Relaxed structures from a DFT study of an ordered monolayer of the phosphonic acid C18H39O3P (R-PO(OH)2 → RPO3H* + ½ H2, R = octadecyl) on bare Mo(110)

They can include metastable forms, forms that only their symmetry keeps from distorting, and reference structures, such as a clean host or a free molecule. Many lattices were held, and may come from another functional. Learned potentials proposed many of the starting structures, and made any amorphous part.

A slab (36 C, 76 H, 28 Mo, 6 O and 2 P atoms), relaxed in rev-vdW-DF2 with the first 14 atoms held:
148
Lattice="4.538 10.2683 0 -3.6304 2.5671 0 0 0 54" pbc="T T F"
Mo -1.815 1.284 1
Mo -2.723 3.851 1
Mo 0 3.851 1
Mo -0.908 6.418 1
Mo 1.815 6.418 1
Mo 0.908 8.985 1
Mo 3.63 8.985 1
Mo 0 0 3.223
Mo -0.908 2.567 3.223
Mo -1.815 5.134 3.223
Mo 0.908 5.134 3.223
Mo 0 7.701 3.223
Mo 2.723 7.701 3.223
Mo 1.815 10.268 3.223
Mo -1.806 1.288 5.433
Mo -0.912 6.415 5.419
Mo -2.721 3.849 5.469
Mo 0.005 3.857 5.466
Mo 1.806 6.43 5.478
Mo 0.905 8.987 5.477
Mo 3.634 8.972 5.466
Mo 0.876 5.158 7.546
Mo -3.599 2.546 7.606
Mo -0.914 2.549 7.601
Mo -0.022 7.696 7.584
Mo 1.818 10.259 7.56
Mo -1.807 5.141 7.693
Mo 2.707 7.703 7.785
O -0.399 8.859 9.529
O 2.169 9.155 9.546
O -0.922 2.401 9.815
O -1.988 5.067 9.867
H -2.305 2.496 10.113
O -3.304 2.827 10.15
P 0.377 1.858 10.416
P 0.867 9.104 10.384
H 0.508 11.251 10.655
H 1.133 6.894 11.065
O 0.712 10.457 11.217
C 0.986 7.829 11.639
H -1.149 7.63 11.954
C 0.329 2.152 12.191
H 0.412 3.253 12.249
H 1.915 8.007 12.209
H -1.802 1.663 12.276
H -2.376 4.313 12.634
C -0.232 7.72 12.564
H 3.897 9.771 12.82
C -0.921 1.659 12.941
H -0.118 5.593 12.869
H -0.33 8.646 13.161
C -0.122 6.51 13.493
C 3.755 10.55 13.59
H -1.146 2.387 13.743
H 1.635 10.179 13.828
H 1.407 3.925 14.013
H 0.854 6.529 14.015
H -3.501 2.834 14.218
C -1.247 6.417 14.524
C 2.543 10.216 14.46
H -1.126 4.266 14.648
H 2.781 8.061 14.561
H -1.198 7.289 15.204
H 2.379 11.05 15.172
C -1.203 5.126 15.342
C 2.68 8.92 15.256
H 0.293 2.366 15.637
H 0.561 8.666 15.621
H 3.619 8.945 15.84
H -0.277 5.102 15.947
C -2.415 4.918 16.249
C 1.503 8.684 16.202
H -2.244 2.763 16.344
H 1.69 6.533 16.353
H 1.126 3.205 16.949
H 1.415 9.552 16.885
C -2.356 3.615 17.045
C 1.617 7.406 17.032
H -0.862 0.8 17.304
H -0.503 7.198 17.423
H 2.564 7.423 17.604
H -1.444 3.609 17.672
C 0.05 0.813 17.931
C 0.446 7.202 17.993
H 0.637 5.052 18.133
H 1.137 11.495 18.056
H -0.07 1.671 18.621
H 0.38 8.071 18.677
C 1.036 12.357 18.745
C 0.545 5.919 18.818
H 2.536 9.551 19.056
H -1.581 5.694 19.152
H -2.577 2.097 19.354
H 1.479 5.933 19.411
C -0.648 5.699 19.747
C 3.463 9.568 19.661
H 0.015 9.984 19.807
H -0.458 3.548 19.871
H 3.361 10.435 20.343
H -0.737 6.562 20.437
C 3.554 8.286 20.489
C -0.56 4.41 20.561
H 1.427 8.06 20.829
H -2.69 4.171 20.867
H 0.857 10.868 21.084
H 0.366 4.419 21.168
C 2.362 8.071 21.421
C -1.765 4.182 21.474
H -1.581 2.03 21.602
H 2.548 5.921 21.562
H 2.274 8.939 22.105
H -1.867 5.044 22.163
C 2.457 6.788 22.246
C -1.677 2.894 22.291
H 0.331 6.558 22.588
H 4.363 10.361 22.616
H -0.239 9.369 22.839
H -0.747 2.903 22.891
C -2.874 2.672 23.215
C 1.266 6.569 23.18
H 1.451 4.419 23.313
H 1.838 10.79 23.351
H -2.969 3.538 23.899
H 1.177 7.435 23.866
C 1.364 5.284 24.001
C 1.758 11.656 24.037
H -0.761 5.05 24.351
H 3.264 8.871 24.399
H -1.841 1.395 24.622
H 2.3 5.293 24.59
C 0.177 5.059 24.939
H 0.379 2.913 25.042
C 0.575 11.441 24.981
H 0.761 9.295 25.087
H 0.091 5.917 25.634
C 0.285 3.764 25.744
H 4.129 9.734 25.676
C 0.677 10.147 25.788
H -1.848 3.488 26.125
H 2.174 7.327 26.181
H 1.224 3.776 26.326
H 1.619 10.154 26.366
C -0.897 3.522 26.682
C 3.128 7.349 26.732
H -0.792 2.569 27.225
H -0.404 8.961 27.273
H -0.98 4.326 27.431
H 3.058 8.152 27.484

A slab (36 C, 76 H, 28 Mo, 6 O and 2 P atoms), relaxed in rev-vdW-DF2 with the first 14 atoms held:
148
Lattice="4.538 10.2683 0 -3.6304 2.5671 0 0 0 54" pbc="T T F"
Mo -1.815 1.284 1
Mo -2.723 3.851 1
Mo 0 3.851 1
Mo -0.908 6.418 1
Mo 1.815 6.418 1
Mo 0.908 8.985 1
Mo 3.63 8.985 1
Mo 0 0 3.223
Mo -0.908 2.567 3.223
Mo -1.815 5.134 3.223
Mo 0.908 5.134 3.223
Mo 0 7.701 3.223
Mo 2.723 7.701 3.223
Mo 1.815 10.268 3.223
Mo -1.805 1.284 5.433
Mo -0.914 6.415 5.422
Mo -2.72 3.846 5.466
Mo 0.006 3.86 5.464
Mo 1.805 6.43 5.48
Mo 0.904 8.986 5.477
Mo 3.635 8.972 5.468
Mo 0.872 5.16 7.55
Mo -3.588 2.541 7.628
Mo -0.907 2.549 7.57
Mo -0.028 7.695 7.589
Mo 1.818 10.261 7.558
Mo -1.816 5.134 7.701
Mo 2.706 7.707 7.783
O -0.401 8.887 9.53
O 2.162 9.17 9.525
O -0.91 2.424 9.821
O -2.037 5.025 9.871
H -1.933 2.386 10.093
O -3.32 2.767 10.124
P 0.377 1.731 10.428
P 0.87 9.134 10.378
H 0.669 11.324 10.67
H 1.142 6.924 11.05
O 0.742 10.487 11.211
C 0.989 7.854 11.629
H -1.146 7.639 11.933
C 0.304 2.067 12.195
H 0.388 3.168 12.231
H 1.915 8.034 12.202
H -1.832 1.584 12.284
C -0.232 7.729 12.547
H -2.405 4.236 12.655
H -0.105 5.599 12.833
C -0.949 1.588 12.948
H 3.871 9.7 12.851
H -0.339 8.648 13.154
C -0.12 6.51 13.466
C 3.725 10.487 13.612
H -1.173 2.326 13.74
H 1.605 10.117 13.85
H 1.406 3.897 13.97
H 0.852 6.531 13.995
H -3.533 2.78 14.243
C -1.252 6.401 14.488
C 2.512 10.159 14.482
H -1.113 4.25 14.617
H 2.754 8.006 14.591
H -1.22 7.273 15.169
H 2.346 10.996 15.19
C -1.197 5.112 15.308
C 2.651 8.866 15.283
H 0.299 2.336 15.605
H 0.533 8.61 15.645
H -0.271 5.096 15.913
H 3.59 8.896 15.869
C -2.408 4.898 16.217
C 1.473 8.631 16.228
H -2.219 2.745 16.327
H 1.667 6.482 16.382
H 1.126 3.188 16.912
H 1.382 9.501 16.909
C -2.341 3.6 17.022
C 1.588 7.356 17.06
H -0.845 0.768 17.273
H -0.532 7.139 17.439
H 2.533 7.375 17.636
H -1.43 3.606 17.651
C 0.064 0.793 17.904
C 0.413 7.149 18.015
H 1.169 11.478 18.046
H 0.614 5.001 18.164
H -0.067 1.656 18.587
H 0.339 8.021 18.695
C 1.058 12.344 18.728
C 0.514 5.87 18.844
H 2.557 9.523 19.03
H -1.613 5.633 19.167
H -2.559 2.096 19.341
H 1.444 5.891 19.443
C 3.481 9.551 19.64
C -0.684 5.649 19.768
H 0.051 9.97 19.801
H -0.475 3.5 19.91
H 3.369 10.422 20.316
H -0.784 6.515 20.451
C 3.579 8.275 20.476
C -0.591 4.366 20.592
H 1.452 8.033 20.807
H -2.721 4.11 20.883
H 0.879 10.868 21.076
H 0.33 4.389 21.206
C 2.384 8.058 21.404
C -1.8 4.135 21.498
H -1.597 1.986 21.646
H 2.59 5.91 21.564
H 2.284 8.93 22.081
H -1.917 5.002 22.177
C 2.485 6.782 22.24
C -1.706 2.855 22.326
H 0.359 6.536 22.567
H 4.334 10.309 22.64
H -0.215 9.376 22.84
H -0.78 2.879 22.932
C -2.907 2.631 23.244
C 1.289 6.559 23.166
H 1.498 4.412 23.314
H 1.817 10.751 23.394
H 1.187 7.428 23.846
H -3.013 3.5 23.922
C 1.392 5.279 23.996
C 1.73 11.621 24.075
H -0.732 5.02 24.324
H 3.237 8.829 24.431
H 2.322 5.303 24.595
H -1.87 1.368 24.662
C 0.199 5.046 24.922
H 0.431 2.905 25.047
C 0.546 11.406 25.017
H 0.741 9.26 25.134
H 0.092 5.909 25.609
C 0.315 3.76 25.74
H 4.094 9.702 25.706
C 0.65 10.116 25.83
H -1.819 3.459 26.094
H 2.147 7.285 26.215
H 1.246 3.792 26.335
H 1.59 10.13 26.412
C -0.876 3.509 26.663
C 3.099 7.318 26.771
H -0.766 2.562 27.215
H -0.431 8.935 27.32
H -0.981 4.318 27.406
H 3.019 8.127 27.515

A slab (36 C, 76 H, 28 Mo, 6 O and 2 P atoms), relaxed in rev-vdW-DF2 with the first 14 atoms held:
148
Lattice="-9.076 2.5671 0 -0.9076 -5.1342 0 0 0 54" pbc="T T F"
Mo -2.723 -3.851 1
Mo -9.076 -1.284 1
Mo -6.353 -1.284 1
Mo -3.63 -1.284 1
Mo -0.908 -1.284 1
Mo -7.261 1.283 1
Mo -4.538 1.284 1
Mo -7.261 -2.567 3.223
Mo -4.538 -2.567 3.223
Mo -1.815 -2.567 3.223
Mo -8.168 0 3.223
Mo -5.446 0 3.223
Mo -2.723 0 3.223
Mo 0 0 3.223
Mo -5.465 -3.834 5.447
Mo -3.632 -1.273 5.445
Mo -0.89 -1.298 5.432
Mo -2.724 -3.857 5.45
Mo -9.068 -1.3 5.47
Mo -6.357 -1.277 5.481
Mo -7.264 1.288 5.459
Mo -2.72 0.014 7.527
Mo -4.505 -2.588 7.626
Mo -1.835 -2.516 7.568
Mo -8.207 0.001 7.639
Mo -5.461 -0.02 7.618
Mo -9.97 -2.552 7.666
Mo -7.241 -2.59 7.681
O -0.93 -4.824 9.832
O -8.419 -0.128 9.813
O -7.011 -2.622 9.918
O -4.416 -2.525 9.867
O -1.809 -2.409 9.918
O -5.746 -0.36 10.018
H -2.782 -2.619 10.112
H -6.695 -0.022 10.072
P -9.674 -0.854 10.324
P -5.733 -1.954 10.404
C -9.567 -0.87 12.127
H -7.979 0.587 12.123
C -5.613 -1.912 12.214
H -4.339 -0.164 12.179
H -3.456 -1.684 12.265
H -8.967 -1.767 12.365
H -1.499 -3.609 12.549
H -0.471 -1.297 12.508
H -5.618 -2.955 12.581
H -6.523 -1.422 12.606
C -4.347 -1.161 12.659
C -8.904 0.39 12.695
H -2.073 -0.615 14.003
H -6.647 1.245 13.953
H -3.061 0.846 14.083
C -4.194 -0.994 14.172
C -8.553 0.277 14.18
H -8.86 -2.79 14.401
H -8.118 -0.722 14.377
C -2.949 -0.17 14.515
H -5.095 -0.51 14.596
C -7.54 1.338 14.604
H -4.126 -1.988 14.655
H -9.464 0.337 14.807
H -1.462 -4.72 15.701
H -5.981 -3.23 15.722
H -2.494 -3.304 15.909
C -2.642 -0.055 16.008
H -7.102 -1.916 16.074
C -7.103 1.257 16.064
C -2.316 -4.33 16.289
H -6.815 0.216 16.308
C -6.837 -2.95 16.367
H -2.486 -1.068 16.429
H -3.517 0.36 16.544
H -7.956 1.496 16.727
H -8.921 -1.195 17.402
H -4.337 -2.416 17.456
H -0.889 -2.365 17.66
H -5.402 -1.041 17.748
C -1.919 -4.265 17.764
C -6.396 -2.959 17.828
C -0.688 -3.394 18.018
C -5.18 -2.073 18.085
H -0.817 -0.155 18.136
H -5.258 1.137 18.139
H -2.769 -3.888 18.364
H -7.236 -2.635 18.471
H -7.27 -0.256 19.109
H -2.682 -1.519 19.171
H -8.324 1.129 19.395
C -4.747 -2.044 19.549
C -9.337 -0.78 19.486
H -3.736 -0.135 19.453
C -8.111 0.097 19.737
H -9.128 -1.809 19.839
C -3.523 -1.166 19.798
H -4.532 -3.075 19.891
H -1.104 -2.987 20.105
H -5.588 -1.693 20.177
H -5.608 0.658 20.828
H -1.026 -0.605 20.887
H -7.572 -3.095 21.12
H -2.989 -4.356 21.178
C -7.674 0.128 21.202
C -3.092 -1.132 21.262
H -7.461 -0.904 21.543
C -1.868 -0.255 21.515
C -6.45 1.006 21.457
H -2.88 -2.163 21.606
H -8.516 0.478 21.831
H -3.934 -0.779 21.887
H -4.854 -3.575 22.561
H -9.354 -2.266 22.617
H -5.911 -2.193 22.847
H -1.338 -3.454 22.91
C -6.016 1.031 22.923
C -1.437 -0.231 22.981
C -1.123 -4.488 23.244
C -5.699 -3.227 23.185
H -1.224 -1.265 23.316
H -5.803 -0.002 23.259
H -2.282 0.114 23.607
H -6.858 1.379 23.551
H -3.207 -2.665 24.304
H -7.709 -1.356 24.36
H -4.271 -1.29 24.59
C -5.275 -3.204 24.653
C -9.774 -1.903 24.712
H -8.778 0.015 24.651
C -4.057 -2.323 24.925
C -8.56 -1.018 24.984
H -4.154 0.897 24.988
H -8.648 2.198 25.042
H -1.547 -4.132 25.337
H -6.123 -2.86 25.276
H -1.563 -1.711 26.051
H -6.07 -0.396 26.098
C -3.636 -2.301 26.396
H -2.659 -0.354 26.376
H -7.168 0.953 26.444
C -8.136 -0.997 26.453
H -3.406 -3.33 26.726
C -2.432 -1.397 26.652
C -6.935 -0.09 26.709
H -7.901 -2.027 26.78
H -4.49 -1.97 27.015
H -8.991 -0.672 27.075
H -2.13 -1.405 27.711
H -6.626 -0.107 27.766

A slab (18 C, 38 H, 16 Mo, 3 O and 1 P atoms), relaxed in rev-vdW-DF2 with the first 8 atoms held:
76
Lattice="-5.4456 0 0 -0.9076 -5.1342 0 0 0 54" pbc="T T F"
Mo -5.446 -3.851 1
Mo -2.723 -3.851 1
Mo -3.63 -1.284 1
Mo -0.908 -1.284 1
Mo -4.538 -2.567 3.223
Mo -1.815 -2.567 3.223
Mo -2.723 0 3.223
Mo 0 0 3.223
Mo -2.734 -3.861 5.452
Mo -5.439 -3.843 5.455
Mo -3.632 -1.279 5.467
Mo -0.908 -1.283 5.453
Mo -3.621 -5.13 7.64
Mo -0.913 -5.101 7.604
Mo -1.819 -2.593 7.582
Mo -4.533 -2.549 7.638
O -2.146 -1.469 9.501
O -5.046 -1.128 9.475
H -5.794 -3.631 9.969
P -0.832 -1.58 10.315
O -0.554 -3.077 10.794
H -2.891 -4.042 11.06
C -2.962 -4.72 11.928
C -0.965 -0.665 11.858
H -3.053 -0.055 11.871
H -5.42 -0.208 12.026
H -3.693 -2.086 12.556
H -1.111 -1.411 12.658
C -2.802 -3.935 13.231
H -1.768 -3.539 13.274
H -4.821 -3.16 13.383
C -3.782 -2.779 13.415
H -2.89 -4.626 14.092
H -4.421 -0.145 14.129
C -3.547 -2.031 14.729
H -2.503 -1.656 14.753
H -5.548 -1.236 14.941
C -4.504 -0.865 14.965
H -3.623 -2.742 15.574
H -0.617 -3.395 15.663
H -4.131 -4.888 16.31
C -4.265 -0.132 16.284
H -1.735 -4.487 16.484
C -6.14 -4.105 16.509
H -4.344 -0.846 17.126
H -1.359 -1.493 17.198
C -5.909 -3.361 17.823
H -4.869 -2.977 17.849
H -2.475 -2.589 18.015
C -1.436 -2.204 18.043
H -3.014 -4.724 18.746
H -5.986 -4.071 18.669
C -1.209 -1.462 19.359
H -5.615 -1.077 19.387
H -3.221 -0.693 19.557
C -2.182 -0.307 19.586
H -1.284 -2.176 20.202
H -3.753 -2.828 20.318
C -2.86 -4.71 20.908
H -1.821 -4.327 20.937
H -4.872 -3.94 21.11
C -3.833 -3.557 21.147
H -2.028 -0.298 21.743
H -4.497 -0.951 21.919
C -3.607 -2.844 22.48
H -2.569 -2.456 22.516
H -5.621 -2.079 22.682
C -4.583 -1.696 22.734
H -3.682 -3.577 23.306
H -0.75 -4.239 23.531
C -4.368 -1.007 24.081
H -3.331 -0.625 24.13
C -6.259 -4.997 24.329
H -0.944 -0.234 24.349
H -4.455 -1.756 24.89
H -6.065 -4.493 25.289

A slab (18 C, 38 H, 16 Mo, 3 O and 1 P atoms), relaxed in rev-vdW-DF2 with the first 8 atoms held:
76
Lattice="-5.4456 0 0 -0.9076 -5.1342 0 0 0 54" pbc="T T F"
Mo -5.446 -3.851 1
Mo -2.723 -3.851 1
Mo -3.63 -1.284 1
Mo -0.908 -1.284 1
Mo -4.538 -2.567 3.223
Mo -1.815 -2.567 3.223
Mo -2.723 0 3.223
Mo 0 0 3.223
Mo -5.459 -3.853 5.441
Mo -2.751 -3.834 5.467
Mo -3.618 -1.298 5.473
Mo -0.894 -1.295 5.461
Mo -6.339 -5.083 7.538
Mo -3.688 -5.112 7.61
Mo -1.715 -2.542 7.62
Mo -4.553 -2.588 7.737
O -2.124 -1.2 9.402
O -4.375 -2.38 9.886
H -4.751 -4.565 10.436
P -3.224 -1.539 10.456
O -3.721 -0.161 11.103
H -2.027 -3.338 11.259
C -2.473 -2.47 11.787
H -0.711 -1.206 12
H -3.288 -2.877 12.409
C -1.414 -1.766 12.643
H -5.565 -3.483 12.762
H -1.902 -1.028 13.308
C -0.652 -2.811 13.462
H -1.38 -3.457 13.991
H -4.418 -1.535 13.997
H -3.754 -3.938 14.353
C -5.105 -2.256 14.484
C -4.305 -3.383 15.139
H -5.648 -1.682 15.261
H -5.008 -4.12 15.574
H -2.639 -2.163 15.809
H -1.932 -4.571 15.933
C -3.319 -2.938 16.218
C -2.497 -4.105 16.766
H -3.871 -2.452 17.047
H -3.184 -4.892 17.135
H -0.858 -2.911 17.53
H -4.638 -0.174 17.505
C -1.524 -3.724 17.881
C -6.124 -4.905 18.36
H -2.091 -3.307 18.736
H -0.441 -0.592 18.683
H -2.802 -0.966 19.077
H -4.513 -3.718 19.188
C -5.167 -4.557 19.499
C -3.393 -0.603 19.941
H -4.048 -1.447 20.234
H -5.747 -4.184 20.365
H -0.974 -1.79 20.656
H -2.711 -4.552 20.81
C -2.45 -0.271 21.097
C -1.573 -1.449 21.522
H -2.22 -2.304 21.799
H -3.951 -5.058 21.965
H -4.616 -2.65 22.239
H -5.433 -0.273 22.411
C -0.637 -1.126 22.688
C -5.212 -2.31 23.108
H -5.862 -3.164 23.384
H -1.235 -0.784 23.555
H -2.809 -3.514 23.798
H -3.619 -1.146 23.998
C -4.27 -1.998 24.272
C -3.4 -3.189 24.675
H -4.053 -4.043 24.935
H -4.861 -1.662 25.146
H -1.807 -2.029 25.611
C -2.461 -2.886 25.842
H -1.815 -3.746 26.079
H -3.029 -2.632 26.752
